Relaxed surfaces of Hf3SnO8 (P2)

Miller indices refer to the conventional cell with roughly a = 4.9 Å, b = 5.8 Å, c = 5.3 Å, beta = 90.4°. A slab's termination, or an adsorbate's site, needn't be the most stable one. Unless it was free, the lattice is the bulk crystal's, which may come from another functional.

A (100) slab (9 Hf, 24 O and 3 Sn atoms), relaxed in r2SCAN with the first 16 atoms held:
36
Lattice="5.217 0 0 0 5.7285 0 0 0 29.4414" pbc="T T F"
O 3.49 3.291 12.177
O 0.882 4.506 12.166
O 3.467 0.419 12.382
O 0.853 1.636 12.432
Hf 2.565 2.031 13.51
Hf 5.174 5.712 13.51
O 1.663 0.419 14.637
O 4.277 1.636 14.588
O 1.641 3.291 14.842
O 4.248 4.506 14.853
Hf 5.152 2.848 15.951
Sn 2.543 4.867 15.951
O 0.838 4.506 17.048
O 3.446 3.291 17.059
O 3.424 0.419 17.264
O 0.81 1.636 17.314
O 3.469 0.475 7.58
O 0.873 1.519 7.573
Hf 5.036 0.207 8.642
Hf 2.433 1.805 8.645
O 1.664 0.43 9.847
O 4.282 1.641 9.783
O 1.662 3.333 9.892
O 4.275 4.477 9.928
Hf 0.001 2.892 11.07
Sn 2.602 4.835 11.069
Hf 5.143 0.035 18.375
Hf 2.554 2.015 18.403
O 1.628 0.405 19.548
O 4.224 1.628 19.535
O 1.496 3.232 19.615
O 4.127 4.52 19.659
Sn 2.345 4.684 20.76
Hf 4.952 3.107 20.877
O 3.348 3.405 21.907
O 0.739 4.51 21.861

A (100) slab (18 Hf, 48 O and 6 Sn atoms), relaxed in r2SCAN with the first 28 atoms held:
72
Lattice="5.217 0 0 0 11.457 0 0 0 29.6464" pbc="T T F"
Hf 5.195 2.848 12.382
Sn 2.587 4.867 12.382
Hf 5.195 8.577 12.382
Sn 2.587 10.596 12.382
O 3.49 3.291 13.491
O 0.882 4.506 13.48
O 3.49 9.019 13.491
O 0.882 10.234 13.48
O 3.467 0.419 13.696
O 0.853 1.636 13.745
O 3.467 6.148 13.696
O 0.853 7.364 13.745
Hf 2.565 2.031 14.823
Hf 5.174 5.712 14.823
Hf 2.565 7.76 14.823
Hf 5.174 11.44 14.823
O 4.277 1.636 15.901
O 4.277 7.364 15.901
O 1.663 0.419 15.951
O 1.663 6.148 15.951
O 1.641 3.291 16.156
O 4.248 4.506 16.166
O 1.641 9.019 16.156
O 4.248 10.234 16.166
Hf 5.152 2.848 17.264
Sn 2.543 4.867 17.264
Hf 5.152 8.577 17.264
Sn 2.543 10.596 17.264
O 3.692 0.688 8.543
O 1.028 7.148 8.509
O 0.447 10.22 8.581
O 4.333 3.421 8.748
O 3.127 9.047 8.736
O 1.272 1.318 8.802
O 1.754 4.325 8.8
O 3.966 6.423 8.804
Sn 2.293 10.839 8.826
Hf 5.003 8.442 9.264
Hf 2.633 2.736 9.462
Hf 0.005 4.965 9.458
Hf 2.456 7.117 9.822
Hf 5.068 0.451 9.947
O 1.299 8.698 10.842
O 1.761 11.414 10.812
O 4.167 1.794 11.045
O 4.083 7.696 11.017
O 1.509 5.914 11.075
O 4.295 10.352 11.218
O 1.647 3.175 11.271
O 4.237 4.519 11.254
O 0.835 4.624 18.429
O 3.483 8.904 18.375
O 0.893 10.247 18.392
O 3.621 0.186 18.571
O 1.047 1.967 18.63
O 0.963 7.522 18.601
O 3.831 2.969 18.805
O 3.369 5.685 18.834
Hf 0.062 6.18 19.699
Hf 2.675 1.389 19.825
Hf 2.497 8.464 20.185
Hf 5.126 10.693 20.188
Hf 0.127 2.714 20.382
O 1.164 0.695 20.842
Sn 2.837 5.111 20.82
O 3.858 7.047 20.845
O 3.376 10.054 20.847
O 2.003 3.319 20.91
O 0.797 9.149 20.898
O 4.102 1.419 21.137
O 4.683 4.491 21.066
O 1.438 6.416 21.103

A (100) slab (15 Hf, 40 O and 5 Sn atoms), relaxed in r2SCAN with the first 24 atoms held:
60
Lattice="5.217 0 0 0 5.7285 0 0 0 39.2057" pbc="T T F"
O 1.641 3.291 14.842
O 4.248 4.506 14.853
Hf 5.152 2.848 15.951
Sn 2.543 4.867 15.951
O 0.838 4.506 17.048
O 3.446 3.291 17.059
O 3.424 0.419 17.264
O 0.81 1.636 17.314
Hf 2.522 2.031 18.392
Hf 5.13 5.712 18.392
O 1.62 0.419 19.519
O 4.234 1.636 19.47
O 1.597 3.291 19.724
O 4.205 4.506 19.735
Hf 5.109 2.848 20.833
Sn 2.5 4.867 20.833
O 3.403 3.291 21.941
O 0.795 4.506 21.931
O 3.38 0.419 22.146
O 0.766 1.636 22.196
Hf 2.478 2.031 23.274
Hf 5.087 5.712 23.274
O 1.576 0.419 24.401
O 4.19 1.636 24.352
O 3.461 0.473 7.583
O 0.867 1.518 7.573
Hf 5.03 0.209 8.644
Hf 2.426 1.805 8.647
O 4.275 1.645 9.784
O 1.656 0.433 9.851
O 1.651 3.338 9.885
O 4.265 4.483 9.931
Hf 5.207 2.903 11.069
Sn 2.589 4.828 11.068
O 3.476 3.276 12.173
O 0.873 4.517 12.168
O 3.448 0.393 12.394
O 0.836 1.658 12.437
Hf 2.554 2.018 13.511
Hf 5.162 5.726 13.513
O 1.655 0.421 14.643
O 4.27 1.636 14.592
O 1.546 3.29 24.602
O 4.153 4.503 24.612
Hf 5.061 2.856 25.716
Sn 2.448 4.858 25.711
O 3.345 3.274 26.815
O 0.731 4.529 26.8
O 3.332 0.407 27.027
O 0.721 1.63 27.074
Hf 5.047 0.039 28.142
Hf 2.459 2.005 28.166
O 1.535 0.404 29.318
O 4.132 1.626 29.296
O 1.4 3.232 29.369
O 4.035 4.518 29.425
Sn 2.253 4.676 30.522
Hf 4.86 3.103 30.639
O 0.649 4.5 31.625
O 3.253 3.391 31.665
